Relaxed structures from a DFT study of these cases:
- the reaction Mo(C6H6)2 → Mo(C6H6)* + C6H6 on amorphous SiO2 with 4.1 OH per nm²
- the reaction O-H* + Mo(C6H6)2 → O-Mo(C6H6)(C6H6·H)* on amorphous SiO2 with 4.1 OH per nm²
- Mo(C6H6)2 adsorbed on amorphous SiO2 with 4.1 OH per nm²

They can include metastable forms and reference structures, such as a clean host or a free molecule. Learned potentials proposed many of the starting structures, and made any amorphous part.

A slab (C12H24MoO60Si29), relaxed in r2SCAN+rVV10 with the first 34 atoms held:
126
Lattice="12.0481 0 0 -0.1842 12.0409 0 0 0 30" pbc="T T F"
H 6.495 8.504 6
H 1.397 2.37 6.221
H 5.891 4.253 6.189
H 11.44 11.547 6.236
O 0.269 11.59 6.618
O 0.771 2.226 6.933
O 8.161 3.645 7.092
H 10.634 4.226 7.212
Si 6.606 3.958 7.436
Si 6.571 8.685 7.449
Si 0.771 0.764 7.654
O 7.192 10.182 7.744
H 2.94 4.14 7.884
Si 9.444 3.98 8.027
O 5.941 2.668 8.148
O 7.549 7.546 8.092
O 5.076 8.57 8.086
O 2.237 0.405 8.21
O 6.488 5.182 8.481
O 9.145 0.083 8.704
O 11.695 0.874 8.784
O 9.067 5.368 8.81
O 3.884 10.753 8.875
O 9.703 2.679 8.951
Si 7.654 6.183 8.968
Si 7.948 10.878 9
Si 3.326 0.06 9.346
Si 10.2 1.178 9.301
Si 4.285 9.267 9.312
O 8.806 9.659 9.647
O 2.968 8.441 9.835
O 6.863 11.426 10.101
O 5.329 9.28 10.562
O 2.308 11.819 10.685
Si 3.011 4.286 9.327
O 2.989 5.88 9.469
O 4.471 1.164 9.661
Si 5.366 2.515 9.67
O 4.382 3.747 9.989
O 1.8 3.554 10.123
O 7.321 6.415 10.536
Si 2.84 7.021 10.569
O 6.531 2.623 10.808
O 10.356 1.099 10.904
Si 9.195 9.47 11.216
O 1.387 6.814 11.267
O 10.682 9.99 11.506
Si 1.302 3.303 11.645
O 11.731 3.281 11.559
O 4.127 7.025 11.572
O 9 7.956 11.713
Si 7.106 11.49 11.706
O 9.043 3.178 11.787
Si 10.454 2.363 11.923
Si 4.961 8.393 11.907
O 7.965 0.861 12.038
Si 7.607 2.434 12.012
Si 7.657 7.077 11.966
Si 2.008 0.273 12.142
O 8.172 10.355 12.101
O 1.939 1.907 12.209
O 0.339 11.763 12.398
O 6.404 7.985 12.49
O 1.724 4.586 12.579
Si 1.184 6.122 12.725
O 5.863 11.329 12.73
Si 11.408 10.567 12.83
O 3.974 9.25 12.851
O 7.948 6.046 13.17
O 2.773 11.617 13.263
O 10.735 1.832 13.417
O 11.74 6.095 13.371
O 0.188 9.301 13.407
O 7.116 2.761 13.519
O 1.971 7.181 13.692
O 10.328 11.225 13.866
Si 3.374 10.27 13.953
Si 1.169 8.442 14.374
Si 5.953 11.282 14.382
Si 10.303 0.694 14.488
H 8.024 10.436 14.532
H 0.774 3.053 14.604
Si 8.267 6.449 14.726
O 9.741 7.153 14.746
O 8.75 0.977 14.819
Si 7.374 1.865 14.877
Si 11.226 6.553 14.866
O 2.281 9.495 14.878
O 7.133 10.268 14.864
O 4.571 10.677 14.941
O 6.227 0.73 14.963
H 7.057 8.329 15.129
C 1.612 3.034 15.292
H 1.677 0.866 15.417
H 1.855 5.205 15.37
O 7.15 7.396 15.377
O 0.193 7.701 15.446
O 8.374 5.096 15.627
C 2.127 1.795 15.744
C 2.205 4.245 15.732
O 11.23 0.733 15.799
H 9.287 4.921 15.916
O 11.109 5.276 15.863
H 7.539 3.714 16.059
H 11.646 1.532 16.162
O 7.278 2.779 16.183
H 11.868 4.791 16.25
C 3.221 1.768 16.637
C 3.299 4.217 16.626
H 3.609 0.82 16.986
H 3.745 5.144 16.964
C 3.806 2.978 17.08
Mo 1.579 3.051 17.586
H 4.642 2.953 17.766
H 10.515 3.063 17.814
H 11.586 0.891 18.429
C 11.453 3.057 18.359
H 11.593 5.223 18.486
C 0.004 1.824 18.718
C 0.013 4.28 18.741
C 1.209 1.816 19.459
C 1.222 4.269 19.477
H 1.675 0.875 19.722
C 1.818 3.037 19.839
H 1.69 5.203 19.762
H 2.752 3.028 20.386

A slab (C12H24MoO60Si29), relaxed in r2SCAN+rVV10 with the first 34 atoms held:
126
Lattice="12.0481 0 0 -0.1842 12.0409 0 0 0 30" pbc="T T F"
H 6.495 8.504 6
H 1.397 2.37 6.221
H 5.891 4.253 6.189
H 11.44 11.547 6.236
O 0.269 11.59 6.618
O 0.771 2.226 6.933
O 8.161 3.645 7.092
H 10.634 4.226 7.212
Si 6.606 3.958 7.436
Si 6.571 8.685 7.449
Si 0.771 0.764 7.654
O 7.192 10.182 7.744
H 2.94 4.14 7.884
Si 9.444 3.98 8.027
O 5.941 2.668 8.148
O 7.549 7.546 8.092
O 5.076 8.57 8.086
O 2.237 0.405 8.21
O 6.488 5.182 8.481
O 9.145 0.083 8.704
O 11.695 0.874 8.784
O 9.067 5.368 8.81
O 3.884 10.753 8.875
O 9.703 2.679 8.951
Si 7.654 6.183 8.968
Si 7.948 10.878 9
Si 3.326 0.06 9.346
Si 10.2 1.178 9.301
Si 4.285 9.267 9.312
O 8.806 9.659 9.647
O 2.968 8.441 9.835
O 6.863 11.426 10.101
O 5.329 9.28 10.562
O 2.308 11.819 10.685
Si 3.016 4.301 9.33
O 3.019 5.896 9.471
O 4.473 1.163 9.662
Si 5.368 2.514 9.672
O 4.38 3.742 9.991
O 1.796 3.612 10.149
O 7.324 6.419 10.537
Si 2.849 7.025 10.583
O 6.532 2.624 10.813
O 10.362 1.1 10.903
Si 9.207 9.467 11.207
O 1.408 6.787 11.296
O 10.702 9.986 11.45
O 11.73 3.287 11.57
O 4.13 7.039 11.592
Si 1.297 3.326 11.665
O 9.011 7.956 11.713
Si 7.12 11.488 11.704
O 9.053 3.176 11.792
Si 10.462 2.355 11.932
Si 4.968 8.408 11.916
O 7.979 0.86 12.026
Si 7.617 2.431 12.011
Si 7.664 7.081 11.966
Si 2.013 0.293 12.137
O 8.187 10.353 12.095
O 1.957 1.928 12.196
O 0.336 11.8 12.369
O 6.414 7.993 12.492
O 1.706 4.578 12.65
O 5.886 11.33 12.738
Si 1.191 6.128 12.771
Si 11.43 10.573 12.767
O 3.986 9.278 12.854
O 7.956 6.044 13.167
O 0.264 9.327 13.299
O 2.786 11.655 13.26
O 10.747 1.808 13.418
O 11.743 6.138 13.414
O 7.136 2.746 13.525
O 1.979 7.202 13.721
O 10.319 11.184 13.794
Si 3.39 10.311 13.952
Si 1.191 8.504 14.342
H 2.877 2.601 14.412
Si 5.981 11.275 14.389
Si 10.329 0.638 14.461
H 8.035 10.386 14.517
Si 8.283 6.44 14.722
O 9.726 7.199 14.747
O 8.779 0.94 14.809
Si 7.42 1.845 14.877
H 0.609 3.531 14.912
Si 11.233 6.665 14.889
O 2.296 9.541 14.872
O 7.147 10.244 14.865
O 4.589 10.699 14.944
O 6.26 0.724 14.976
H 7.032 8.275 15.172
H 3.498 6.302 15.324
C 2.455 2.494 15.401
O 7.135 7.337 15.391
O 0.164 7.86 15.418
O 8.456 5.072 15.595
C 1.183 3.046 15.694
O 11.263 0.595 15.762
H 5.365 4.753 15.902
H 11.797 1.348 16.048
H 9.338 4.979 15.991
O 11.213 5.464 15.985
H 7.641 3.689 16.054
H 4.176 1.441 16.197
O 7.329 2.769 16.179
C 3.573 5.897 16.324
C 3.19 1.832 16.415
H 0.015 5.184 16.373
C 4.637 5.029 16.654
C 0.648 2.941 17.017
Mo 2.699 3.92 17.149
H 1.798 6.912 17.057
H 11.711 3.332 17.249
C 2.603 6.229 17.3
C 2.658 1.726 17.724
C 1.393 2.281 18.03
C 4.745 4.503 17.963
H 5.55 3.818 18.199
H 3.239 1.248 18.503
C 2.705 5.699 18.609
C 3.78 4.842 18.941
H 0.992 2.208 19.033
H 1.964 5.954 19.357
H 3.858 4.433 19.941

A slab (C12H24MoO60Si29), relaxed in r2SCAN+rVV10 with the first 34 atoms held:
126
Lattice="12.0481 0 0 -0.1842 12.0409 0 0 0 30" pbc="T T F"
H 6.495 8.504 6
H 1.397 2.37 6.221
H 5.891 4.253 6.189
H 11.44 11.547 6.236
O 0.269 11.59 6.618
O 0.771 2.226 6.933
O 8.161 3.645 7.092
H 10.634 4.226 7.212
Si 6.606 3.958 7.436
Si 6.571 8.685 7.449
Si 0.771 0.764 7.654
O 7.192 10.182 7.744
H 2.94 4.14 7.884
Si 9.444 3.98 8.027
O 5.941 2.668 8.148
O 7.549 7.546 8.092
O 5.076 8.57 8.086
O 2.237 0.405 8.21
O 6.488 5.182 8.481
O 9.145 0.083 8.704
O 11.695 0.874 8.784
O 9.067 5.368 8.81
O 3.884 10.753 8.875
O 9.703 2.679 8.951
Si 7.654 6.183 8.968
Si 7.948 10.878 9
Si 3.326 0.06 9.346
Si 10.2 1.178 9.301
Si 4.285 9.267 9.312
O 8.806 9.659 9.647
O 2.968 8.441 9.835
O 6.863 11.426 10.101
O 5.329 9.28 10.562
O 2.308 11.819 10.685
Si 3.023 4.298 9.327
O 3.033 5.895 9.447
O 4.469 1.162 9.658
Si 5.361 2.511 9.661
O 4.39 3.746 9.991
O 1.812 3.597 10.142
O 7.326 6.42 10.538
Si 2.853 7.017 10.563
O 6.539 2.597 10.78
O 10.349 1.102 10.905
O 1.401 6.781 11.246
Si 9.19 9.477 11.221
O 11.729 3.296 11.516
O 10.657 10.031 11.545
O 4.132 7.027 11.574
O 9.035 3.188 11.744
Si 1.298 3.324 11.657
O 9.002 7.962 11.721
Si 7.097 11.49 11.702
Si 10.455 2.39 11.895
Si 4.958 8.397 11.911
Si 7.613 2.43 11.98
Si 7.659 7.078 11.969
Si 2 0.285 12.14
O 7.963 0.854 12.067
O 8.154 10.348 12.107
O 1.933 1.918 12.195
O 0.323 11.796 12.405
O 6.404 7.982 12.498
O 1.688 4.588 12.621
Si 1.182 6.136 12.726
O 5.844 11.308 12.704
O 3.968 9.259 12.848
Si 11.371 10.632 12.867
O 7.963 6.038 13.164
O 11.722 6.145 13.34
O 2.766 11.631 13.264
O 10.717 1.899 13.401
O 7.096 2.794 13.465
O 0.131 9.371 13.478
H 4.318 2.624 13.683
O 1.943 7.236 13.662
O 10.287 11.328 13.896
Si 3.365 10.28 13.952
H 5.531 4.753 14.111
Si 1.146 8.473 14.381
H 7.988 10.325 14.352
Si 5.955 11.253 14.352
Si 10.275 0.815 14.502
C 3.984 3.29 14.471
C 4.637 4.532 14.689
Si 8.282 6.384 14.732
Si 7.293 1.924 14.841
O 9.74 7.105 14.804
O 7.148 10.25 14.823
O 6.252 0.707 14.899
O 8.755 1.189 14.924
Si 11.246 6.551 14.859
O 2.271 9.515 14.878
O 4.575 10.673 14.934
H 2.345 1.991 15.123
H 7.043 8.23 15.166
C 2.882 2.918 15.297
O 7.152 7.299 15.409
O 0.182 7.717 15.45
O 8.4 4.99 15.574
O 11.281 1.025 15.753
O 11.215 5.237 15.821
C 4.3 5.38 15.774
H -0.022 4.725 15.936
H 9.3 4.807 15.892
H 4.84 6.303 15.944
H 7.366 3.774 16.034
O 6.918 2.898 16.079
C 2.416 3.852 16.276
H 11.245 0.421 16.497
Mo 4.565 3.329 16.634
C 3.174 5.021 16.584
H 1.642 3.532 16.973
H 4.46 0.294 17.244
H 2.872 5.661 17.406
C 4.756 1.18 17.795
H 2.681 1.756 18.245
H 6.735 0.377 18.287
C 3.73 2.027 18.295
C 6.075 1.233 18.367
C 6.468 2.401 18.938
C 4.139 3.239 18.887
C 5.53 3.493 18.932
H 7.464 2.545 19.339
H 3.413 3.941 19.282
H 5.858 4.468 19.276

A slab (C12H24MoO60Si29), relaxed in r2SCAN+rVV10 with the first 34 atoms held:
126
Lattice="12.0481 0 0 -0.1842 12.0409 0 0 0 30" pbc="T T F"
H 6.495 8.504 6
H 1.397 2.37 6.221
H 5.891 4.253 6.189
H 11.44 11.547 6.236
O 0.269 11.59 6.618
O 0.771 2.226 6.933
O 8.161 3.645 7.092
H 10.634 4.226 7.212
Si 6.606 3.958 7.436
Si 6.571 8.685 7.449
Si 0.771 0.764 7.654
O 7.192 10.182 7.744
H 2.94 4.14 7.884
Si 9.444 3.98 8.027
O 5.941 2.668 8.148
O 7.549 7.546 8.092
O 5.076 8.57 8.086
O 2.237 0.405 8.21
O 6.488 5.182 8.481
O 9.145 0.083 8.704
O 11.695 0.874 8.784
O 9.067 5.368 8.81
O 3.884 10.753 8.875
O 9.703 2.679 8.951
Si 7.654 6.183 8.968
Si 7.948 10.878 9
Si 3.326 0.06 9.346
Si 10.2 1.178 9.301
Si 4.285 9.267 9.312
O 8.806 9.659 9.647
O 2.968 8.441 9.835
O 6.863 11.426 10.101
O 5.329 9.28 10.562
O 2.308 11.819 10.685
Si 3.017 4.3 9.33
O 3.021 5.895 9.468
O 4.473 1.163 9.661
Si 5.369 2.513 9.671
O 4.382 3.742 9.991
O 1.798 3.61 10.151
O 7.325 6.418 10.538
Si 2.849 7.023 10.58
O 6.535 2.621 10.81
O 10.364 1.101 10.903
Si 9.207 9.467 11.207
O 1.406 6.781 11.289
O 10.702 9.986 11.45
O 11.732 3.288 11.573
O 4.129 7.038 11.591
Si 1.3 3.325 11.667
O 9.011 7.956 11.713
Si 7.12 11.488 11.704
O 9.054 3.176 11.791
Si 10.464 2.356 11.932
Si 4.967 8.406 11.915
O 7.982 0.859 12.029
Si 7.619 2.43 12.01
Si 7.665 7.08 11.966
Si 2.014 0.292 12.138
O 8.184 10.351 12.094
O 1.958 1.927 12.2
O 0.338 11.796 12.375
O 6.412 7.989 12.493
O 1.711 4.579 12.65
O 5.885 11.332 12.737
Si 1.194 6.128 12.767
Si 11.424 10.575 12.77
O 3.988 9.278 12.854
O 7.962 6.047 13.169
O 0.247 9.327 13.316
O 2.79 11.655 13.259
O 10.747 1.811 13.42
O 11.75 6.132 13.417
O 7.132 2.75 13.52
O 1.981 7.212 13.706
O 10.304 11.189 13.786
Si 3.393 10.311 13.951
Si 1.191 8.505 14.344
Si 5.982 11.279 14.388
Si 10.323 0.64 14.461
H 2.928 2.619 14.461
H 8.038 10.391 14.507
Si 8.291 6.446 14.723
O 9.738 7.199 14.749
O 8.779 0.959 14.819
Si 7.412 1.855 14.877
H 0.632 3.519 14.893
Si 11.242 6.657 14.894
O 2.296 9.543 14.869
O 7.152 10.251 14.863
O 4.591 10.698 14.944
O 6.258 0.727 14.973
H 7.043 8.285 15.169
C 2.477 2.506 15.438
O 7.145 7.347 15.39
O 0.181 7.844 15.427
H 3.223 6.473 15.53
O 8.455 5.078 15.598
C 1.19 3.042 15.691
O 11.267 0.573 15.754
H 5.193 4.994 15.876
H 7.62 3.702 16.048
H 9.336 4.98 15.994
O 11.214 5.456 15.988
H 11.765 1.334 16.08
O 7.306 2.783 16.174
H 4.183 1.47 16.285
H 0.013 5.173 16.383
C 3.185 1.847 16.472
C 3.373 5.999 16.491
C 4.496 5.164 16.686
C 0.613 2.922 16.994
H 11.667 3.306 17.197
Mo 2.644 3.924 17.206
H 1.598 6.863 17.396
C 2.448 6.206 17.542
C 2.61 1.725 17.761
C 4.708 4.547 17.941
C 1.329 2.263 18.028
H 5.556 3.886 18.076
H 3.169 1.245 18.555
C 2.654 5.582 18.797
H 0.894 2.176 19.016
C 3.788 4.758 18.995
H 1.95 5.738 19.604
H 3.943 4.274 19.952

A slab (C12H24MoO60Si29), relaxed in r2SCAN+rVV10 with the first 34 atoms held:
126
Lattice="12.0481 0 0 -0.1842 12.0409 0 0 0 30" pbc="T T F"
H 6.495 8.504 6
H 1.397 2.37 6.221
H 5.891 4.253 6.189
H 11.44 11.547 6.236
O 0.269 11.59 6.618
O 0.771 2.226 6.933
O 8.161 3.645 7.092
H 10.634 4.226 7.212
Si 6.606 3.958 7.436
Si 6.571 8.685 7.449
Si 0.771 0.764 7.654
O 7.192 10.182 7.744
H 2.94 4.14 7.884
Si 9.444 3.98 8.027
O 5.941 2.668 8.148
O 7.549 7.546 8.092
O 5.076 8.57 8.086
O 2.237 0.405 8.21
O 6.488 5.182 8.481
O 9.145 0.083 8.704
O 11.695 0.874 8.784
O 9.067 5.368 8.81
O 3.884 10.753 8.875
O 9.703 2.679 8.951
Si 7.654 6.183 8.968
Si 7.948 10.878 9
Si 3.326 0.06 9.346
Si 10.2 1.178 9.301
Si 4.285 9.267 9.312
O 8.806 9.659 9.647
O 2.968 8.441 9.835
O 6.863 11.426 10.101
O 5.329 9.28 10.562
O 2.308 11.819 10.685
Si 3.012 4.296 9.331
O 3.015 5.892 9.463
O 4.473 1.163 9.662
Si 5.365 2.516 9.669
O 4.381 3.745 9.989
O 1.802 3.596 10.155
O 7.316 6.421 10.534
Si 2.854 7.021 10.575
O 6.53 2.631 10.808
O 10.352 1.094 10.903
Si 9.197 9.469 11.213
O 1.414 6.795 11.284
O 10.689 9.982 11.486
O 11.729 3.274 11.558
O 4.136 7.032 11.582
Si 1.298 3.315 11.672
O 8.996 7.958 11.715
Si 7.11 11.491 11.703
O 9.049 3.177 11.789
Si 10.457 2.356 11.922
Si 4.959 8.406 11.914
O 7.965 0.864 12.024
Si 7.611 2.436 12.005
Si 7.649 7.083 11.964
Si 2.008 0.285 12.138
O 8.185 10.364 12.104
O 1.951 1.915 12.208
O 0.332 11.783 12.363
O 6.407 8.006 12.492
O 1.688 4.577 12.641
Si 1.183 6.125 12.749
O 5.868 11.327 12.728
Si 11.442 10.557 12.793
O 3.968 9.266 12.853
O 7.923 6.046 13.166
O 11.709 6.172 13.327
O 0.263 9.307 13.332
O 2.758 11.63 13.274
O 10.737 1.808 13.41
O 7.127 2.749 13.519
O 1.974 7.167 13.728
O 10.382 11.185 13.872
Si 3.364 10.282 13.961
Si 1.179 8.448 14.365
Si 5.951 11.276 14.379
Si 10.31 0.661 14.457
H 3.978 2.344 14.471
H 7.994 10.373 14.467
Si 8.227 6.462 14.723
O 9.681 7.212 14.727
O 8.746 0.886 14.767
Si 11.175 6.625 14.814
Si 7.411 1.833 14.859
O 2.281 9.501 14.892
O 7.121 10.248 14.859
O 4.565 10.691 14.944
O 6.238 0.726 14.959
C 3.38 2.978 15.115
H 6.993 8.318 15.133
H 1.7 1.595 15.205
H 4.88 4.544 15.248
O 7.086 7.382 15.369
O 0.13 7.776 15.409
C 2.093 2.551 15.528
C 3.893 4.222 15.56
O 8.36 5.116 15.628
O 11.235 0.89 15.767
O 11.074 5.331 15.791
H 11.855 4.764 15.896
H 9.283 4.936 15.885
H 7.61 3.69 16.038
O 7.41 2.739 16.17
C 1.322 3.361 16.406
C 3.126 5.041 16.426
H 11.199 0.247 16.477
H 0.365 2.991 16.762
H 3.53 5.984 16.777
C 1.844 4.611 16.862
H 5.623 0.983 17.375
Mo 3.304 2.99 17.392
H 1.276 5.222 17.556
H 3.208 11.998 17.831
C 4.917 1.489 18.019
C 3.65 0.912 18.275
H 6.214 3.185 18.356
C 5.252 2.744 18.579
C 2.718 1.592 19.097
H 1.745 1.155 19.291
C 4.318 3.427 19.393
C 3.051 2.85 19.655
H 4.566 4.398 19.806
H 2.332 3.374 20.274

A slab (C12H24MoO60Si29), relaxed in r2SCAN+rVV10 with the first 34 atoms held:
126
Lattice="12.0481 0 0 -0.1842 12.0409 0 0 0 30" pbc="T T F"
H 6.495 8.504 6
H 1.397 2.37 6.221
H 5.891 4.253 6.189
H 11.44 11.547 6.236
O 0.269 11.59 6.618
O 0.771 2.226 6.933
O 8.161 3.645 7.092
H 10.634 4.226 7.212
Si 6.606 3.958 7.436
Si 6.571 8.685 7.449
Si 0.771 0.764 7.654
O 7.192 10.182 7.744
H 2.94 4.14 7.884
Si 9.444 3.98 8.027
O 5.941 2.668 8.148
O 7.549 7.546 8.092
O 5.076 8.57 8.086
O 2.237 0.405 8.21
O 6.488 5.182 8.481
O 9.145 0.083 8.704
O 11.695 0.874 8.784
O 9.067 5.368 8.81
O 3.884 10.753 8.875
O 9.703 2.679 8.951
Si 7.654 6.183 8.968
Si 7.948 10.878 9
Si 3.326 0.06 9.346
Si 10.2 1.178 9.301
Si 4.285 9.267 9.312
O 8.806 9.659 9.647
O 2.968 8.441 9.835
O 6.863 11.426 10.101
O 5.329 9.28 10.562
O 2.308 11.819 10.685
Si 3.012 4.295 9.331
O 3.015 5.892 9.462
O 4.473 1.163 9.662
Si 5.365 2.516 9.669
O 4.381 3.745 9.989
O 1.803 3.596 10.155
O 7.315 6.421 10.534
Si 2.854 7.021 10.574
O 6.531 2.63 10.808
O 10.351 1.093 10.903
Si 9.197 9.468 11.213
O 1.414 6.794 11.284
O 10.689 9.981 11.486
O 11.729 3.273 11.558
O 4.137 7.032 11.58
Si 1.298 3.314 11.673
O 8.996 7.957 11.715
Si 7.109 11.49 11.703
O 9.048 3.176 11.791
Si 10.457 2.355 11.923
Si 4.959 8.406 11.913
O 7.965 0.863 12.025
Si 7.611 2.435 12.006
Si 7.648 7.082 11.964
Si 2.008 0.284 12.138
O 8.185 10.363 12.104
O 1.951 1.915 12.208
O 0.332 11.782 12.363
O 6.406 8.005 12.493
O 1.688 4.576 12.642
Si 1.183 6.124 12.749
O 5.868 11.326 12.728
Si 11.442 10.556 12.792
O 3.967 9.265 12.853
O 7.922 6.044 13.165
O 11.709 6.172 13.325
O 0.262 9.307 13.332
O 2.757 11.629 13.274
O 10.737 1.807 13.41
O 7.127 2.748 13.521
O 1.973 7.166 13.727
O 10.381 11.184 13.871
Si 3.364 10.281 13.961
Si 1.178 8.447 14.365
Si 5.951 11.274 14.379
Si 10.31 0.66 14.457
H 3.994 2.352 14.486
H 7.991 10.364 14.457
Si 8.226 6.459 14.722
O 9.68 7.21 14.727
O 8.747 0.887 14.77
Si 11.174 6.624 14.812
Si 7.41 1.832 14.86
O 2.281 9.499 14.892
O 7.121 10.245 14.856
O 4.565 10.689 14.943
O 6.238 0.723 14.96
C 3.387 2.982 15.126
H 6.99 8.313 15.135
H 1.714 1.59 15.202
H 4.882 4.553 15.279
O 7.084 7.378 15.37
O 0.129 7.774 15.409
C 2.1 2.548 15.529
C 3.891 4.227 15.579
O 8.36 5.112 15.626
O 11.237 0.886 15.766
O 11.073 5.328 15.788
H 11.855 4.763 15.894
H 9.283 4.932 15.882
H 7.607 3.688 16.041
O 7.405 2.737 16.172
C 1.319 3.351 16.405
C 3.115 5.04 16.442
H 11.201 0.242 16.476
H 0.362 2.975 16.755
H 3.511 5.983 16.799
C 1.832 4.603 16.868
H 5.603 0.966 17.382
Mo 3.298 2.987 17.402
H 1.257 5.208 17.561
H 3.184 11.994 17.856
C 4.902 1.479 18.027
C 3.632 0.91 18.291
H 6.213 3.165 18.359
C 5.247 2.733 18.583
C 2.707 1.599 19.112
H 1.732 1.17 19.312
C 4.321 3.424 19.4
C 3.05 2.857 19.665
H 4.579 4.391 19.814
H 2.338 3.389 20.285

A slab (C6H18MoO60Si29), relaxed in r2SCAN+rVV10 with the first 34 atoms held:
114
Lattice="12.0481 0 0 -0.1842 12.0409 0 0 0 30" pbc="T T F"
H 6.495 8.504 6
H 1.397 2.37 6.221
H 5.891 4.253 6.189
H 11.44 11.547 6.236
O 0.269 11.59 6.618
O 0.771 2.226 6.933
O 8.161 3.645 7.092
H 10.634 4.226 7.212
Si 6.606 3.958 7.436
Si 6.571 8.685 7.449
Si 0.771 0.764 7.654
O 7.192 10.182 7.744
H 2.94 4.14 7.884
Si 9.444 3.98 8.027
O 5.941 2.668 8.148
O 7.549 7.546 8.092
O 5.076 8.57 8.086
O 2.237 0.405 8.21
O 6.488 5.182 8.481
O 9.145 0.083 8.704
O 11.695 0.874 8.784
O 9.067 5.368 8.81
O 3.884 10.753 8.875
O 9.703 2.679 8.951
Si 7.654 6.183 8.968
Si 7.948 10.878 9
Si 3.326 0.06 9.346
Si 10.2 1.178 9.301
Si 4.285 9.267 9.312
O 8.806 9.659 9.647
O 2.968 8.441 9.835
O 6.863 11.426 10.101
O 5.329 9.28 10.562
O 2.308 11.819 10.685
Si 3.009 4.289 9.323
O 2.996 5.884 9.461
O 4.469 1.165 9.66
Si 5.358 2.519 9.664
O 4.381 3.752 9.986
O 1.803 3.55 10.113
O 7.327 6.396 10.546
Si 2.835 7.019 10.565
O 6.525 2.635 10.796
O 10.357 1.103 10.901
Si 9.176 9.484 11.23
O 1.382 6.798 11.255
O 11.732 3.3 11.521
Si 1.301 3.3 11.637
O 4.115 7.03 11.577
O 10.649 10.004 11.58
O 9.042 3.209 11.723
O 8.982 7.964 11.716
Si 7.095 11.509 11.708
Si 10.451 2.394 11.883
Si 4.944 8.401 11.908
O 7.968 0.881 12.016
Si 7.618 2.454 11.978
Si 7.641 7.086 11.966
Si 1.999 0.267 12.14
O 8.146 10.365 12.109
O 1.928 1.899 12.192
O 0.334 11.75 12.378
O 6.389 7.991 12.481
O 1.738 4.575 12.566
Si 1.186 6.102 12.716
O 5.846 11.383 12.733
O 3.972 9.265 12.858
Si 11.412 10.579 12.885
O 7.92 6.102 13.228
O 11.721 6.081 13.319
O 2.743 11.61 13.277
O 10.698 1.891 13.387
O 7.161 2.805 13.49
O 0.163 9.3 13.476
O 1.963 7.176 13.669
Si 3.355 10.268 13.968
O 10.427 11.3 13.976
H 2.826 2.663 14.425
Si 1.163 8.405 14.398
Si 5.91 11.374 14.386
Si 10.31 0.789 14.504
Si 8.216 6.672 14.729
O 9.752 7.197 14.73
O 8.723 0.928 14.778
Si 7.4 1.899 14.842
Si 11.204 6.507 14.812
H 8.016 10.785 14.817
O 6.19 0.834 14.943
O 2.283 9.46 14.892
O 7.128 10.418 14.904
O 4.554 10.718 14.938
H 2.711 5.089 15.07
H 7.166 8.696 15.098
O 7.196 7.744 15.316
C 2.48 2.945 15.412
O 0.196 7.599 15.443
O 11.018 5.131 15.706
C 2.405 4.324 15.774
O 8.146 5.418 15.811
O 11.1 1.169 15.858
H 0.062 1.293 15.882
H 7.625 3.788 15.932
H 10.096 4.995 15.985
H 2.238 0.883 16.101
O 7.452 2.851 16.122
Mo 0.453 3.367 16.099
C 2.124 1.934 16.356
H 7.711 5.698 16.625
C 1.918 4.69 17.057
H 1.767 5.738 17.295
C 1.614 2.314 17.63
C 1.498 3.691 17.979
H 1.246 1.555 18.311
H 1.064 3.973 18.932
